Relaxed structures from a DFT study of these cases:
- a 2-atom Ir cluster on bare RuAl(110)
- a single Ir adatom on bare RuAl(110)
- a 3-atom Ir cluster on bare RuAl(110)
- a 4-atom Ir cluster on bare RuAl(110)
- a 5-atom Ir cluster on bare RuAl(110)
- a 6-atom Ir cluster on bare RuAl(110)

They can include metastable forms and reference structures, such as a clean host or a free molecule. Learned potentials proposed many of the starting structures, and made any amorphous part.

A slab (Al32Ir5Ru32), relaxed in RPBE with the first 32 atoms held:
69
Lattice="11.9071 0 0 -5.9535 8.4196 0 0 0 24.8" pbc="T T F"
Al 1.488 0 2
Al 4.465 0 2
Al 7.442 0 2
Al 10.419 0 2
Ru 0 2.105 2
Ru 2.977 2.105 2
Ru 5.954 2.105 2
Ru 8.93 2.105 2
Al -1.488 4.21 2
Al 1.488 4.21 2
Al 4.465 4.21 2
Al 7.442 4.21 2
Ru -2.977 6.315 2
Ru 0 6.315 2
Ru 2.977 6.315 2
Ru 5.954 6.315 2
Ru 0 0 4.105
Ru 2.977 0 4.105
Ru 5.954 0 4.105
Ru 8.93 0 4.105
Al -1.488 2.105 4.105
Al 1.488 2.105 4.105
Al 4.465 2.105 4.105
Al 7.442 2.105 4.105
Ru -2.977 4.21 4.105
Ru 0 4.21 4.105
Ru 2.977 4.21 4.105
Ru 5.954 4.21 4.105
Al -4.465 6.315 4.105
Al -1.488 6.315 4.105
Al 1.488 6.315 4.105
Al 4.465 6.315 4.105
Ru 0.031 2.105 6.211
Ru 2.95 2.105 6.234
Ru 5.951 2.105 6.226
Ru 8.943 2.105 6.231
Al 4.429 4.217 6.231
Al -1.524 8.413 6.231
Al 10.43 0 6.269
Al -1.477 4.21 6.269
Al 1.484 4.23 6.25
Al 7.467 4.221 6.256
Ru -2.972 6.301 6.264
Ru -0.009 6.327 6.269
Ru 2.981 6.329 6.264
Ru 5.944 6.303 6.268
Al -4.47 8.399 6.25
Al 1.513 8.408 6.256
Al 4.446 2.105 8.203
Al 7.427 2.105 8.232
Al -1.385 2.105 8.25
Al 1.514 2.105 8.414
Ru 0.04 4.213 8.416
Ru 5.909 4.33 8.407
Al -1.528 6.241 8.426
Al -4.427 6.315 8.422
Al 1.526 6.314 8.422
Al 4.425 6.389 8.426
Ru -0.045 8.3 8.408
Ru -5.914 8.416 8.416
Ru 2.973 4.232 8.525
Ru -2.98 8.398 8.525
Ru 8.927 0.037 8.574
Ru 8.927 4.173 8.573
Ir 7.151 0.829 10.379
Ir 4.582 0.877 10.357
Ir 9.36 2.106 10.38
Ir 4.582 3.333 10.356
Ir 7.151 3.383 10.379

A slab (Al32Ir5Ru32, net moment 3.3 μB), relaxed in r2SCAN+rVV10 with the first 32 atoms held:
69
Lattice="11.9071 0 0 -5.9535 8.4196 0 0 0 24.8" pbc="T T F"
Al 1.488 0 2
Al 4.465 0 2
Al 7.442 0 2
Al 10.419 0 2
Ru 0 2.105 2
Ru 2.977 2.105 2
Ru 5.954 2.105 2
Ru 8.93 2.105 2
Al -1.488 4.21 2
Al 1.488 4.21 2
Al 4.465 4.21 2
Al 7.442 4.21 2
Ru -2.977 6.315 2
Ru 0 6.315 2
Ru 2.977 6.315 2
Ru 5.954 6.315 2
Ru 0 0 4.105
Ru 2.977 0 4.105
Ru 5.954 0 4.105
Ru 8.93 0 4.105
Al -1.488 2.105 4.105
Al 1.488 2.105 4.105
Al 4.465 2.105 4.105
Al 7.442 2.105 4.105
Ru -2.977 4.21 4.105
Ru 0 4.21 4.105
Ru 2.977 4.21 4.105
Ru 5.954 4.21 4.105
Al -4.465 6.315 4.105
Al -1.488 6.315 4.105
Al 1.488 6.315 4.105
Al 4.465 6.315 4.105
Ru 0.031 2.105 6.188
Ru 2.977 2.105 6.203
Ru 5.923 2.105 6.188
Ru 8.93 2.105 6.155
Al -1.445 4.217 6.168
Al 1.506 4.213 6.206
Al 4.448 4.213 6.206
Al 7.399 4.217 6.169
Ru -2.977 6.301 6.218
Ru 0 6.315 6.227
Ru 2.977 6.329 6.218
Ru 5.954 6.315 6.227
Al -4.448 8.416 6.206
Al -1.505 8.416 6.206
Al 1.445 8.412 6.169
Al 4.508 8.412 6.168
Al -1.476 2.105 8.088
Al 7.43 2.105 8.088
Ru -2.977 4.353 8.234
Ru 2.977 8.277 8.234
Ru 2.977 0.032 8.322
Al 1.469 2.105 8.316
Al 4.485 2.105 8.316
Ru 2.977 4.178 8.322
Al 1.47 6.245 8.335
Al 4.483 6.245 8.335
Al -4.484 6.384 8.335
Al -1.47 6.385 8.335
Ru -0.034 4.217 8.427
Ru 5.988 4.217 8.427
Ru 0.034 8.413 8.427
Ru 5.919 8.413 8.427
Ir 7.666 0.86 10.168
Ir 10.195 0.86 10.168
Ir -1.712 3.35 10.168
Ir 7.665 3.35 10.168
Ir 8.93 2.106 12.036

A slab (Al32Ir5Ru32), relaxed in RPBE with the first 32 atoms held:
69
Lattice="11.9071 0 0 -5.9535 8.4196 0 0 0 24.8" pbc="T T F"
Al 1.488 0 2
Al 4.465 0 2
Al 7.442 0 2
Al 10.419 0 2
Ru 0 2.105 2
Ru 2.977 2.105 2
Ru 5.954 2.105 2
Ru 8.93 2.105 2
Al -1.488 4.21 2
Al 1.488 4.21 2
Al 4.465 4.21 2
Al 7.442 4.21 2
Ru -2.977 6.315 2
Ru 0 6.315 2
Ru 2.977 6.315 2
Ru 5.954 6.315 2
Ru 0 0 4.105
Ru 2.977 0 4.105
Ru 5.954 0 4.105
Ru 8.93 0 4.105
Al -1.488 2.105 4.105
Al 1.488 2.105 4.105
Al 4.465 2.105 4.105
Al 7.442 2.105 4.105
Ru -2.977 4.21 4.105
Ru 0 4.21 4.105
Ru 2.977 4.21 4.105
Ru 5.954 4.21 4.105
Al -4.465 6.315 4.105
Al -1.488 6.315 4.105
Al 1.488 6.315 4.105
Al 4.465 6.315 4.105
Ru 0.031 2.105 6.242
Ru 5.923 2.105 6.242
Ru 8.93 2.105 6.204
Al -1.449 4.215 6.226
Al 7.403 4.215 6.226
Al 1.449 8.415 6.226
Al 4.504 8.415 6.226
Ru 2.977 2.105 6.254
Al 1.505 4.217 6.257
Al 4.449 4.217 6.257
Ru -2.977 6.295 6.263
Ru 0 6.315 6.277
Ru 2.977 6.334 6.263
Ru 5.954 6.315 6.277
Al -4.449 8.413 6.257
Al -1.504 8.413 6.257
Al -1.482 2.105 8.206
Al 7.435 2.105 8.206
Ru -2.977 4.337 8.339
Ru 2.977 8.293 8.339
Ru 2.977 0.028 8.411
Al 1.471 2.105 8.441
Al 4.483 2.105 8.441
Ru 2.977 4.181 8.411
Al 1.475 6.258 8.449
Al 4.479 6.258 8.449
Al -4.479 6.372 8.449
Al -1.475 6.372 8.449
Ru -0.023 4.219 8.532
Ru 5.977 4.219 8.532
Ru 0.023 8.411 8.532
Ru 5.93 8.411 8.532
Ir 7.651 0.845 10.331
Ir 10.21 0.845 10.33
Ir -1.698 3.365 10.33
Ir 7.651 3.365 10.33
Ir 8.931 2.105 12.23

A slab (Al32Ir6Ru32), relaxed in PBEsol with the first 32 atoms held:
70
Lattice="11.9071 0 0 -5.9535 8.4196 0 0 0 24.8" pbc="T T F"
Al 1.488 0 2
Al 4.465 0 2
Al 7.442 0 2
Al 10.419 0 2
Ru 0 2.105 2
Ru 2.977 2.105 2
Ru 5.954 2.105 2
Ru 8.93 2.105 2
Al -1.488 4.21 2
Al 1.488 4.21 2
Al 4.465 4.21 2
Al 7.442 4.21 2
Ru -2.977 6.315 2
Ru 0 6.315 2
Ru 2.977 6.315 2
Ru 5.954 6.315 2
Ru 0 0 4.105
Ru 2.977 0 4.105
Ru 5.954 0 4.105
Ru 8.93 0 4.105
Al -1.488 2.105 4.105
Al 1.488 2.105 4.105
Al 4.465 2.105 4.105
Al 7.442 2.105 4.105
Ru -2.977 4.21 4.105
Ru 0 4.21 4.105
Ru 2.977 4.21 4.105
Ru 5.954 4.21 4.105
Al -4.465 6.315 4.105
Al -1.488 6.315 4.105
Al 1.488 6.315 4.105
Al 4.465 6.315 4.105
Ru -0.01 2.106 6.145
Ru 2.987 2.104 6.145
Al 1.49 4.234 6.129
Al -4.466 8.397 6.129
Ru 5.98 2.105 6.196
Ru 8.904 2.105 6.196
Al -1.525 4.216 6.197
Al 4.5 4.215 6.196
Al 7.442 4.219 6.231
Ru -2.962 6.318 6.23
Ru -0.014 6.311 6.23
Ru 2.992 6.312 6.23
Ru 5.938 6.318 6.23
Al -1.452 8.415 6.197
Al 1.488 8.411 6.231
Al 4.43 8.415 6.196
Al -1.479 2.107 8.117
Al 1.488 2.105 8.064
Al 4.456 2.105 8.117
Ru 0.059 4.315 8.279
Ru 2.918 4.315 8.28
Al 7.44 6.197 8.349
Al 1.49 6.433 8.348
Ru -3.036 8.314 8.278
Ru 6.013 8.314 8.278
Ru 5.893 0.021 8.44
Ru 8.993 0.022 8.437
Al 7.442 2.106 8.374
Ru -2.916 4.189 8.44
Ru 5.891 4.189 8.436
Al -1.488 6.315 8.391
Al 4.464 6.315 8.393
Ir 1.489 0.876 10.185
Ir 4.088 0.905 10.22
Ir 10.797 0.907 10.22
Ir -1.11 3.304 10.222
Ir 1.488 3.333 10.186
Ir 4.086 3.302 10.222

A slab (Al32Ir6Ru32), relaxed in PBEsol with the first 32 atoms held:
70
Lattice="11.9071 0 0 -5.9535 8.4196 0 0 0 24.8" pbc="T T F"
Al 1.488 0 2
Al 4.465 0 2
Al 7.442 0 2
Al 10.419 0 2
Ru 0 2.105 2
Ru 2.977 2.105 2
Ru 5.954 2.105 2
Ru 8.93 2.105 2
Al -1.488 4.21 2
Al 1.488 4.21 2
Al 4.465 4.21 2
Al 7.442 4.21 2
Ru -2.977 6.315 2
Ru 0 6.315 2
Ru 2.977 6.315 2
Ru 5.954 6.315 2
Ru 0 0 4.105
Ru 2.977 0 4.105
Ru 5.954 0 4.105
Ru 8.93 0 4.105
Al -1.488 2.105 4.105
Al 1.488 2.105 4.105
Al 4.465 2.105 4.105
Al 7.442 2.105 4.105
Ru -2.977 4.21 4.105
Ru 0 4.21 4.105
Ru 2.977 4.21 4.105
Ru 5.954 4.21 4.105
Al -4.465 6.315 4.105
Al -1.488 6.315 4.105
Al 1.488 6.315 4.105
Al 4.465 6.315 4.105
Al 4.374 4.215 6.13
Al 4.374 8.415 6.13
Al 4.5 0.002 6.197
Al 7.434 0.027 6.192
Ru 0.002 2.067 6.249
Ru 2.981 2.086 6.242
Ru 5.956 2.143 6.249
Ru 8.935 2.124 6.241
Al -1.453 4.208 6.197
Al 1.481 4.183 6.192
Al 7.514 4.221 6.154
Ru -2.945 6.315 6.225
Ru 0.026 6.315 6.189
Ru 2.924 6.315 6.177
Ru 5.96 6.315 6.19
Al -4.393 8.409 6.153
Ru -0.05 0.164 8.124
Ru 5.903 4.047 8.124
Al 4.425 6.315 8.077
Al 7.402 6.314 8.228
Ru 6.022 0.027 8.302
Ru 0.066 4.184 8.303
Al -1.348 6.316 8.308
Al 1.524 6.314 8.348
Ru 8.943 0.019 8.412
Al 4.418 2.017 8.397
Al -1.536 2.193 8.397
Ru -2.948 4.244 8.376
Ru 2.99 4.191 8.413
Ru -2.949 8.386 8.376
Al 1.561 2.09 8.453
Al 7.515 2.122 8.453
Ir 7.17 4.659 10.132
Ir 4.662 5.039 10.119
Ir 4.663 7.591 10.119
Ir -4.738 7.968 10.132
Ir -2.873 6.315 10.237
Ir 6.33 6.313 11.746

A slab (Al32Ir6Ru32, net moment 3.5 μB), relaxed in r2SCAN+rVV10 with the first 32 atoms held:
70
Lattice="11.9071 0 0 -5.9535 8.4196 0 0 0 24.8" pbc="T T F"
Al 1.488 0 2
Al 4.465 0 2
Al 7.442 0 2
Al 10.419 0 2
Ru 0 2.105 2
Ru 2.977 2.105 2
Ru 5.954 2.105 2
Ru 8.93 2.105 2
Al -1.488 4.21 2
Al 1.488 4.21 2
Al 4.465 4.21 2
Al 7.442 4.21 2
Ru -2.977 6.315 2
Ru 0 6.315 2
Ru 2.977 6.315 2
Ru 5.954 6.315 2
Ru 0 0 4.105
Ru 2.977 0 4.105
Ru 5.954 0 4.105
Ru 8.93 0 4.105
Al -1.488 2.105 4.105
Al 1.488 2.105 4.105
Al 4.465 2.105 4.105
Al 7.442 2.105 4.105
Ru -2.977 4.21 4.105
Ru 0 4.21 4.105
Ru 2.977 4.21 4.105
Ru 5.954 4.21 4.105
Al -4.465 6.315 4.105
Al -1.488 6.315 4.105
Al 1.488 6.315 4.105
Al 4.465 6.315 4.105
Al 1.489 4.236 6.132
Al -4.465 8.394 6.132
Ru -0.007 2.105 6.16
Ru 2.984 2.105 6.16
Ru 5.974 2.105 6.205
Ru 8.91 2.105 6.205
Al -1.522 4.213 6.201
Al 4.499 4.213 6.201
Al 7.442 4.216 6.228
Ru -2.96 6.314 6.226
Ru -0.017 6.316 6.226
Ru 2.994 6.316 6.226
Ru 5.937 6.314 6.226
Al -1.454 8.417 6.201
Al 1.488 8.414 6.228
Al 4.432 8.417 6.201
Al -1.481 2.106 8.122
Al 1.488 2.105 8.073
Al 4.458 2.105 8.122
Al 7.442 2.106 8.346
Ru 0.062 4.311 8.301
Ru 2.915 4.311 8.301
Al 7.442 6.198 8.315
Al 1.489 6.431 8.315
Ru -3.039 8.318 8.3
Ru 6.016 8.318 8.3
Al -1.488 6.315 8.363
Al 4.465 6.315 8.363
Ru 5.897 0.023 8.46
Ru 8.987 0.023 8.46
Ru -2.92 4.188 8.46
Ru 5.896 4.188 8.46
Ir 1.488 0.88 10.211
Ir 4.099 0.905 10.236
Ir 10.785 0.906 10.236
Ir -1.122 3.304 10.237
Ir 1.488 3.33 10.211
Ir 4.099 3.304 10.237

A slab (Al32Ir6Ru32), relaxed in RPBE with the first 32 atoms held:
70
Lattice="11.9071 0 0 -5.9535 8.4196 0 0 0 24.8" pbc="T T F"
Al 1.488 0 2
Al 4.465 0 2
Al 7.442 0 2
Al 10.419 0 2
Ru 0 2.105 2
Ru 2.977 2.105 2
Ru 5.954 2.105 2
Ru 8.93 2.105 2
Al -1.488 4.21 2
Al 1.488 4.21 2
Al 4.465 4.21 2
Al 7.442 4.21 2
Ru -2.977 6.315 2
Ru 0 6.315 2
Ru 2.977 6.315 2
Ru 5.954 6.315 2
Ru 0 0 4.105
Ru 2.977 0 4.105
Ru 5.954 0 4.105
Ru 8.93 0 4.105
Al -1.488 2.105 4.105
Al 1.488 2.105 4.105
Al 4.465 2.105 4.105
Al 7.442 2.105 4.105
Ru -2.977 4.21 4.105
Ru 0 4.21 4.105
Ru 2.977 4.21 4.105
Ru 5.954 4.21 4.105
Al -4.465 6.315 4.105
Al -1.488 6.315 4.105
Al 1.488 6.315 4.105
Al 4.465 6.315 4.105
Ru -0.01 2.105 6.209
Ru 2.987 2.105 6.208
Al 1.489 4.229 6.191
Al -4.465 8.4 6.191
Ru 5.975 2.105 6.257
Ru 8.909 2.105 6.257
Al -1.521 4.211 6.257
Al 4.498 4.211 6.257
Al 7.442 4.22 6.278
Ru -2.962 6.318 6.273
Ru -0.015 6.311 6.273
Ru 2.992 6.311 6.273
Ru 5.939 6.318 6.273
Al -1.455 8.418 6.257
Al 1.488 8.41 6.278
Al 4.432 8.418 6.257
Al -1.479 2.105 8.242
Al 1.488 2.105 8.188
Al 4.456 2.105 8.242
Ru 0.049 4.303 8.402
Ru 2.928 4.303 8.403
Al 7.442 6.218 8.424
Al 1.489 6.412 8.424
Ru -3.026 8.327 8.402
Ru 6.003 8.327 8.402
Al 7.442 2.105 8.468
Al -1.488 6.315 8.473
Al 4.465 6.315 8.474
Ru 5.913 0.017 8.556
Ru 8.97 0.017 8.556
Ru -2.936 4.194 8.556
Ru 5.913 4.194 8.556
Ir 1.488 0.865 10.367
Ir 4.115 0.892 10.404
Ir 10.769 0.892 10.404
Ir -1.138 3.318 10.404
Ir 1.488 3.345 10.367
Ir 4.115 3.318 10.404

A slab (Al32Ir6Ru32, net moment 1.8 μB), relaxed in r2SCAN+rVV10 with the first 32 atoms held:
70
Lattice="11.9071 0 0 -5.9535 8.4196 0 0 0 24.8" pbc="T T F"
Al 1.488 0 2
Al 4.465 0 2
Al 7.442 0 2
Al 10.419 0 2
Ru 0 2.105 2
Ru 2.977 2.105 2
Ru 5.954 2.105 2
Ru 8.93 2.105 2
Al -1.488 4.21 2
Al 1.488 4.21 2
Al 4.465 4.21 2
Al 7.442 4.21 2
Ru -2.977 6.315 2
Ru 0 6.315 2
Ru 2.977 6.315 2
Ru 5.954 6.315 2
Ru 0 0 4.105
Ru 2.977 0 4.105
Ru 5.954 0 4.105
Ru 8.93 0 4.105
Al -1.488 2.105 4.105
Al 1.488 2.105 4.105
Al 4.465 2.105 4.105
Al 7.442 2.105 4.105
Ru -2.977 4.21 4.105
Ru 0 4.21 4.105
Ru 2.977 4.21 4.105
Ru 5.954 4.21 4.105
Al -4.465 6.315 4.105
Al -1.488 6.315 4.105
Al 1.488 6.315 4.105
Al 4.465 6.315 4.105
Al 4.382 4.216 6.133
Al 4.381 8.414 6.133
Al 4.5 0.001 6.2
Al 7.43 0.021 6.196
Ru 0.002 2.072 6.246
Ru 2.982 2.092 6.234
Ru 5.956 2.138 6.246
Ru 8.935 2.118 6.234
Al -1.454 4.209 6.2
Al 1.476 4.189 6.196
Al 7.511 4.218 6.156
Ru -2.953 6.315 6.225
Ru 0.021 6.315 6.192
Ru 2.933 6.315 6.186
Ru 5.962 6.315 6.199
Al -4.396 8.412 6.156
Al 4.429 6.315 8.086
Ru -0.044 0.161 8.154
Ru 5.91 4.05 8.154
Al 7.411 6.315 8.229
Ru 6.015 0.021 8.33
Ru 0.061 4.189 8.329
Al -1.366 6.315 8.287
Al 1.514 6.314 8.32
Ru 8.945 0.013 8.433
Al 4.417 2.017 8.363
Al 1.562 2.096 8.409
Al 7.516 2.115 8.409
Al -1.537 2.193 8.363
Ru -2.956 4.236 8.389
Ru 2.993 4.197 8.433
Ru -2.956 8.394 8.389
Ir 4.667 5.055 10.141
Ir 4.667 7.575 10.141
Ir 7.176 4.659 10.159
Ir -2.865 6.314 10.234
Ir -4.731 7.97 10.158
Ir 6.367 6.316 11.796

A slab (Al32Ir6Ru32), relaxed in RPBE with the first 32 atoms held:
70
Lattice="11.9071 0 0 -5.9535 8.4196 0 0 0 24.8" pbc="T T F"
Al 1.488 0 2
Al 4.465 0 2
Al 7.442 0 2
Al 10.419 0 2
Ru 0 2.105 2
Ru 2.977 2.105 2
Ru 5.954 2.105 2
Ru 8.93 2.105 2
Al -1.488 4.21 2
Al 1.488 4.21 2
Al 4.465 4.21 2
Al 7.442 4.21 2
Ru -2.977 6.315 2
Ru 0 6.315 2
Ru 2.977 6.315 2
Ru 5.954 6.315 2
Ru 0 0 4.105
Ru 2.977 0 4.105
Ru 5.954 0 4.105
Ru 8.93 0 4.105
Al -1.488 2.105 4.105
Al 1.488 2.105 4.105
Al 4.465 2.105 4.105
Al 7.442 2.105 4.105
Ru -2.977 4.21 4.105
Ru 0 4.21 4.105
Ru 2.977 4.21 4.105
Ru 5.954 4.21 4.105
Al -4.465 6.315 4.105
Al -1.488 6.315 4.105
Al 1.488 6.315 4.105
Al 4.465 6.315 4.105
Al 7.432 0.025 6.247
Al 1.478 4.185 6.247
Al 4.395 4.213 6.193
Al 7.497 4.217 6.217
Ru 0.023 6.315 6.237
Ru 2.934 6.315 6.236
Ru 5.959 6.315 6.249
Al -4.41 8.413 6.217
Al 4.395 8.417 6.193
Al 4.498 0.004 6.253
Ru 0.002 2.071 6.282
Ru 2.979 2.089 6.289
Ru 5.955 2.139 6.282
Ru 8.933 2.121 6.289
Al -1.456 4.206 6.253
Ru -2.953 6.315 6.278
Al 4.429 6.315 8.204
Ru -0.043 0.14 8.273
Ru 5.91 4.071 8.273
Al 7.408 6.315 8.347
Ru 6.016 0.024 8.42
Ru 0.062 4.186 8.42
Al -1.363 6.315 8.382
Al 1.516 6.315 8.434
Ru 8.932 0.02 8.536
Al 4.429 2.031 8.472
Al 1.545 2.083 8.532
Al 7.499 2.127 8.532
Al -1.525 2.179 8.472
Ru -2.953 4.236 8.496
Ru 2.979 4.19 8.536
Ru -2.953 8.394 8.496
Ir 7.183 4.685 10.328
Ir 4.645 5.037 10.307
Ir 4.645 7.593 10.307
Ir -4.724 7.944 10.327
Ir -2.793 6.315 10.405
Ir 6.301 6.315 12.017
